Relaxed structures: Sc3PdO

In Sc3PdO, every O atom was replaced by C or N. Each began in the structure of Sc3PdO, and the atoms and the lattice relaxed within its symmetry.

Sc3PdC (I4/mcm), unstable to distortion according to a learned potential, relaxed in PBEsol:
{"group": "I4/mcm", "cell": {"a": 6.208, "c": 8.868}, "sites": [["C", "4c", 0, 0, 0], ["Pd", "4b", 0, 0.5, 0.25], ["Sc", "4a", 0, 0, 0.25], ["Sc", "8h", 0.1917, 0.3083, 0.5]]}

Sc3PdN (I4/mcm), relaxed in PBEsol:
{"group": "I4/mcm", "cell": {"a": 6.097, "c": 8.707}, "sites": [["N", "4c", 0, 0, 0], ["Pd", "4b", 0, 0.5, 0.25], ["Sc", "4a", 0, 0, 0.25], ["Sc", "8h", 0.194, 0.306, 0.5]]}

Sc3PdN (I4/mcm), held on the lattice of Sc3PdO, relaxed in r2SCAN:
{"group": "I4/mcm", "cell": {"a": 6.09, "c": 8.829}, "sites": [["N", "4c", 0, 0, 0], ["Pd", "4b", 0, 0.5, 0.25], ["Sc", "4a", 0, 0, 0.25], ["Sc", "8h", 0.194, 0.306, 0.5]]}

Sc3PdN (I4/mcm), held on the lattice of Sc3PdO, relaxed in PBEsol:
{"group": "I4/mcm", "cell": {"a": 6.028, "c": 8.769}, "sites": [["N", "4c", 0, 0, 0], ["Pd", "4b", 0, 0.5, 0.25], ["Sc", "4a", 0, 0, 0.25], ["Sc", "8h", 0.1935, 0.3065, 0.5]]}
